Relaxed crystal structures

Cr2AlB2 (Cmmm), relaxed in PBEsol:
{"group": "Cmmm", "cell": {"a": 2.902, "b": 10.977, "c": 2.901}, "sites": [["Cr", "4j", 0, 0.3518, 0.5], ["Al", "2a", 0, 0, 0], ["B", "4i", 0, 0.2054, 0]]}

Cr4Al3B4 (Immm), relaxed in r2SCAN:
{"group": "Immm", "cell": {"a": 2.931, "b": 24.891, "c": 2.954}, "sites": [["Cr", "4g", 0, 0.4348, 0], ["Cr", "4h", 0, 0.1568, 0.5], ["Al", "2a", 0, 0, 0], ["Al", "4h", 0, 0.2831, 0.5], ["B", "4g", 0, 0.0906, 0], ["B", "4h", 0, 0.3715, 0.5]]}

Cr4AlSiB4 (P2/m), relaxed in r2SCAN:
{"group": "P2/m", "cell": {"a": 5.781, "b": 2.921, "c": 5.538, "beta": 105.14}, "sites": [["Cr", "2n", 0.3263, 0.5, 0.2858], ["Cr", "2n", 0.8185, 0.5, 0.2883], ["Al", "1a", 0, 0, 0], ["Si", "1d", 0.5, 0, 0], ["B", "2m", 0.1027, 0, 0.4097], ["B", "2m", 0.6023, 0, 0.4098]]}

Cr4SiB4 (Immm), relaxed in r2SCAN:
{"group": "Immm", "cell": {"a": 2.921, "b": 18.19, "c": 2.9}, "sites": [["Cr", "4g", 0, 0.4205, 0], ["Cr", "4h", 0, 0.2052, 0.5], ["Si", "2a", 0, 0, 0], ["B", "4g", 0, 0.1162, 0], ["B", "4h", 0, 0.3301, 0.5]]}

VCr3SiB4 (Imm2), relaxed in r2SCAN:
{"group": "Imm2", "cell": {"a": 2.923, "b": 2.929, "c": 18.244}, "sites": [["Cr", "2a", 0, 0, 0.5787], ["Cr", "2a", 0, 0, 0.4203], ["Cr", "2b", 0, 0.5, 0.7945], ["V", "2b", 0, 0.5, 0.2063], ["Si", "2a", 0, 0, -0.0003], ["B", "2a", 0, 0, 0.1153], ["B", "2a", 0, 0, 0.8842], ["B", "2b", 0, 0.5, 0.6681], ["B", "2b", 0, 0.5, 0.3311]]}

Cr6AlSi2B6 (Cmmm), relaxed in PBEsol:
{"group": "Cmmm", "cell": {"a": 8.675, "b": 10.56, "c": 2.902}, "sites": [["Cr", "4j", 0, 0.3632, 0.5], ["Cr", "8q", 0.3327, 0.3558, 0.5], ["Al", "2a", 0, 0, 0], ["Si", "4g", 0.3277, 0, 0], ["B", "4i", 0, 0.2082, 0], ["B", "8p", 0.3331, 0.2031, 0]]}

Cr6AlSi2B6 (Cmmm), relaxed in r2SCAN:
{"group": "Cmmm", "cell": {"a": 8.682, "b": 10.58, "c": 2.913}, "sites": [["Cr", "4j", 0, 0.363, 0.5], ["Cr", "8q", 0.3325, 0.3557, 0.5], ["Al", "2a", 0, 0, 0], ["Si", "4g", 0.3279, 0, 0], ["B", "4i", 0, 0.2082, 0], ["B", "8p", 0.3331, 0.2028, 0]]}

Cr8AlSi3B8 (Immm), relaxed in PBEsol:
{"group": "Immm", "cell": {"a": 2.898, "b": 10.509, "c": 11.589}, "sites": [["Cr", "8l", 0, 0.3552, 0.3739], ["Cr", "8l", 0, 0.363, 0.126], ["Al", "2a", 0, 0, 0], ["Si", "2c", 0.5, 0.5, 0], ["Si", "4i", 0, 0, 0.2452], ["B", "4g", 0, 0.2087, 0], ["B", "4h", 0, 0.2014, 0.5], ["B", "8l", 0, 0.2046, 0.2496]]}
